Relaxed point defects in Fe2Te4O11 (P21/c)

Each is one defect in a periodic cell, named by the atoms that it adds and removes. Nearby atoms may have rearranged, and its site needn't be the most stable one. Unless it was free, the lattice is the bulk crystal's, which may come from another functional.

One Te vacancy (Fe32O176Te63, net moment 2 μB), relaxed in r2SCAN+U:
271
Lattice="0 -13.9628 0 -7.8011 -13.9628 11.8631 -15.9216 0 -11.9293" pbc="T T T"
Te -16.058 -5.186 -11.664
Te -16.094 -12.17 -11.632
O -14.806 -8.574 -10.647
O -14.88 -1.558 -10.534
O -14.081 -12.713 -9.419
O -14.124 -5.784 -9.405
O -17.495 -8.785 -8.781
O -17.495 -15.713 -8.673
O -16.308 -8.739 -8.55
O -11.725 -11.634 -8.426
O -11.764 -4.661 -8.432
O -15.992 -11.191 -8.015
O -15.98 -3.961 -8.046
Te -15.821 -15.976 -7.873
Te -11.549 -7.654 -7.708
Te -11.644 -14.581 -7.642
Te -14.51 -12.374 -7.569
Fe -17.434 -5.207 -7.553
Fe -17.47 -12.263 -7.548
Te -14.32 -5.556 -7.522
O -15.974 -13.607 -7.366
O -13.373 -7.252 -7.172
O -15.968 -6.429 -7.244
Fe -10.546 -3.763 -7.152
O -13.405 -14.223 -7.113
Fe -10.539 -10.753 -7.145
O -11.693 -9.189 -6.628
O -18.737 -6.573 -6.553
O -11.663 -2.193 -6.578
O -18.757 -13.575 -6.481
O -18.421 -18.058 -6.254
O -18.476 -11.09 -6.248
O -16.436 -15.956 -6.114
O -11.285 -11.929 -5.785
O -11.349 -4.926 -5.796
Te -19.946 -19.267 -5.74
Te -8.1 -12.272 -5.706
Te -8.108 -5.283 -5.697
O -9.235 -9.923 -5.639
O -9.216 -2.956 -5.639
O -9.089 -14.404 -5.542
O -9.102 -7.419 -5.52
O -16.004 -11.654 -5.052
O -15.799 -18.454 -4.993
Fe -17.212 -17.075 -4.76
O -18.622 -8.853 -4.791
O -14.357 -6.662 -4.689
O -18.799 -15.866 -4.636
O -14.382 -13.68 -4.639
Fe -17.414 -10.379 -4.597
O -6.875 -8.878 -4.626
O -6.865 -1.905 -4.635
Fe -10.316 -15.685 -4.513
Fe -10.316 -8.706 -4.479
Te -13.42 -15.396 -4.377
O -11.827 -14.388 -4.394
Te -13.438 -8.387 -4.419
O -11.826 -7.411 -4.403
Te -16.186 -20.126 -4.259
Te -16.219 -13.354 -4.249
Te -11.933 -11.862 -4.048
Te -11.94 -4.877 -4.038
O -11.795 -16.901 -3.859
O -11.808 -9.925 -3.891
O -16.175 -9.236 -3.563
O -17.958 -18.648 -3.498
O -6.086 -11.698 -3.483
O -6.077 -4.745 -3.508
O -16.167 -16.035 -3.405
O -18.153 -11.734 -3.438
O -10.263 -5.165 -3.271
O -10.273 -12.136 -3.243
O -21.395 -22.648 -2.751
O -9.534 -15.65 -2.793
O -9.547 -8.698 -2.76
O -21.414 -15.658 -2.746
O -15.697 -19.786 -2.475
O -13.731 -15.252 -2.489
O -15.786 -12.891 -2.474
O -3.779 -12.763 -2.484
O -13.79 -8.286 -2.541
O -3.812 -5.856 -2.486
O -19.887 -20.398 -2.162
O -19.917 -13.438 -2.074
O -8.02 -13.422 -2.139
O -8.035 -6.461 -2.142
Te -19.727 -22.31 -1.975
Te -7.873 -15.359 -2.007
Te -7.884 -8.387 -1.98
Te -19.759 -15.371 -1.934
Te -15.469 -9.759 -1.876
Te -15.429 -16.736 -1.813
Te -3.558 -9.843 -1.809
Te -3.576 -2.777 -1.781
Fe -21.352 -19.149 -1.583
Te -18.197 -18.854 -1.622
Fe -21.392 -12.192 -1.559
Te -6.363 -11.911 -1.612
Fe -9.496 -5.21 -1.568
Te -6.348 -4.926 -1.63
O -7.97 -3.951 -1.553
O -19.833 -17.892 -1.537
Fe -9.501 -12.183 -1.545
Te -18.265 -11.915 -1.535
O -7.971 -10.92 -1.53
O -12.931 -19.424 -1.405
O -12.95 -12.408 -1.4
O -19.883 -10.939 -1.424
O -17.291 -10.226 -1.313
O -5.401 -3.241 -1.269
Fe -14.486 -20.658 -1.196
O -17.247 -17.183 -1.241
Fe -14.48 -13.664 -1.202
Fe -2.611 -13.667 -1.161
O -5.364 -10.232 -1.219
Fe -2.547 -6.657 -1.23
O -15.701 -22.2 -0.808
O -3.818 -15.201 -0.74
O -15.561 -15.265 -0.65
O -3.629 -8.345 -0.617
O -22.635 -24.862 -0.533
O -22.587 -17.873 -0.529
O -10.733 -17.895 -0.531
O -10.739 -10.918 -0.495
O -22.381 -20.365 -0.392
O -10.539 -13.408 -0.359
O -10.527 -6.421 -0.353
Te -11.702 -15.771 -0.341
O -22.402 -13.379 -0.326
Te -11.723 -8.813 -0.311
O -20.251 -22.361 -0.205
O -20.365 -15.443 -0.179
O -8.452 -15.427 -0.238
O -8.457 -8.447 -0.208
O -15.278 -19.489 0.129
O -15.285 -12.524 0.136
O -3.41 -5.572 0.135
Te -12.015 -19.141 0.211
O -3.44 -12.507 0.156
Te -12.033 -12.179 0.228
O -13.203 -21.524 0.273
O -13.141 -14.499 0.277
O -1.323 -14.504 0.338
O -1.253 -7.481 0.274
O -13.013 -17.011 0.365
O -13.012 -10.051 0.426
O -1.181 -9.987 0.403
O -1.147 -3.039 0.47
O -8.057 -12.754 0.722
O -8.013 -5.794 0.731
O -19.907 -19.734 0.756
O -19.847 -12.813 0.81
Fe -9.251 -14.308 1.118
Fe -2.533 -8.725 1.132
Fe -9.258 -7.302 1.136
O -18.316 -24.706 1.197
Fe -21.124 -21.262 1.17
O -18.337 -17.712 1.206
O -6.42 -17.746 1.228
Fe -21.116 -14.292 1.214
O -6.508 -10.743 1.239
O -10.787 -15.551 1.289
O -10.806 -8.55 1.308
Fe -14.244 -15.741 1.419
O -15.749 -23.995 1.488
Fe -14.23 -22.736 1.489
O -15.744 -17.033 1.508
O -3.86 -17.021 1.531
Te -17.372 -23.021 1.554
Te -17.359 -16.047 1.614
Te -5.48 -16.044 1.575
Fe -2.337 -15.74 1.551
O -3.933 -10.054 1.555
Te -5.569 -9.094 1.613
Te -20.152 -25.162 1.723
Te -8.25 -18.181 1.72
Te -20.159 -18.14 1.711
Te -8.354 -11.208 1.743
Te -15.853 -19.55 1.896
Te -15.854 -12.574 1.908
Te -4.02 -12.585 1.924
Te -3.942 -5.598 1.919
O -15.686 -21.479 2.046
O -15.679 -14.496 2.086
O -3.841 -14.514 2.088
O -3.765 -7.524 2.099
O -10.006 -19.705 2.431
O -9.997 -12.703 2.445
O -19.968 -22.202 2.474
O -20.003 -15.253 2.531
O -8.11 -15.208 2.451
O -8.096 -8.223 2.472
O -14.172 -19.253 2.649
O -2.357 -12.264 2.683
O -14.172 -12.248 2.651
O -2.259 -5.275 2.656
O -13.441 -15.772 3.133
O -13.448 -22.736 3.2
O -17.615 -23.177 3.436
O -7.656 -18.704 3.432
O -7.703 -11.702 3.446
O -17.568 -16.266 3.471
O -5.778 -16.201 3.454
O -5.787 -9.243 3.492
O -11.925 -17.994 3.785
O -11.922 -10.994 3.813
Te -11.781 -16.06 3.922
Te -11.772 -23.031 3.961
Te -7.509 -21.65 4.187
Te -7.492 -14.69 4.155
Te -10.264 -19.495 4.305
Te -10.251 -12.534 4.336
O -11.882 -20.475 4.422
Fe -13.415 -19.234 4.353
O -11.88 -13.493 4.413
Fe -13.405 -12.241 4.353
O -16.786 -25.961 4.526
O -16.815 -19.009 4.543
O -4.934 -18.971 4.572
O -4.978 -12.015 4.564
O -9.33 -21.202 4.674
O -9.321 -14.23 4.664
Fe -6.505 -17.765 4.759
Fe -6.537 -10.789 4.76
O -7.757 -16.256 5.152
O -7.755 -9.261 5.186
O -14.632 -20.508 5.414
O -14.619 -13.519 5.405
O -14.387 -25.002 5.604
Te -15.596 -22.606 5.614
O -14.398 -18.027 5.588
Te -15.584 -15.64 5.602
Te -3.769 -8.652 5.606
O -12.317 -22.963 5.74
O -12.347 -15.993 5.693
Te -3.757 -15.626 5.655
O -7.301 -18.927 6.093
O -7.299 -11.943 6.113
Te -4.101 -12.32 6.195
O -5.244 -16.895 6.257
O -5.208 -9.917 6.264
O -5.038 -21.398 6.393
O -5.086 -14.404 6.365
O -11.847 -25.58 6.738
O -11.845 -18.614 6.719
Fe -13.147 -24.099 7.074
Fe -13.129 -17.12 7.062
O -10.322 -20.674 7.168
O -10.329 -13.692 7.165
O -7.764 -21.408 7.441
Fe -6.245 -22.679 7.469
Te -9.391 -22.368 7.5
Fe -6.253 -15.693 7.471
Te -9.4 -15.393 7.514
O -7.778 -14.422 7.45
Te -12.169 -20.227 7.618
Te -12.157 -13.228 7.647
Te -7.871 -18.855 7.862
Te -7.883 -11.881 7.879
O -7.724 -23.914 8.033
O -7.734 -16.927 8.021
O -12.049 -23.125 8.449
O -12.011 -16.171 8.398
O -6.197 -19.139 8.633
O -6.212 -12.18 8.65
O -9.664 -22.203 9.382
O -9.667 -15.226 9.397
O -8.871 -26.383 10.526
O -8.852 -19.35 10.486
Te -7.602 -22.772 11.547
Te -7.64 -15.771 11.621
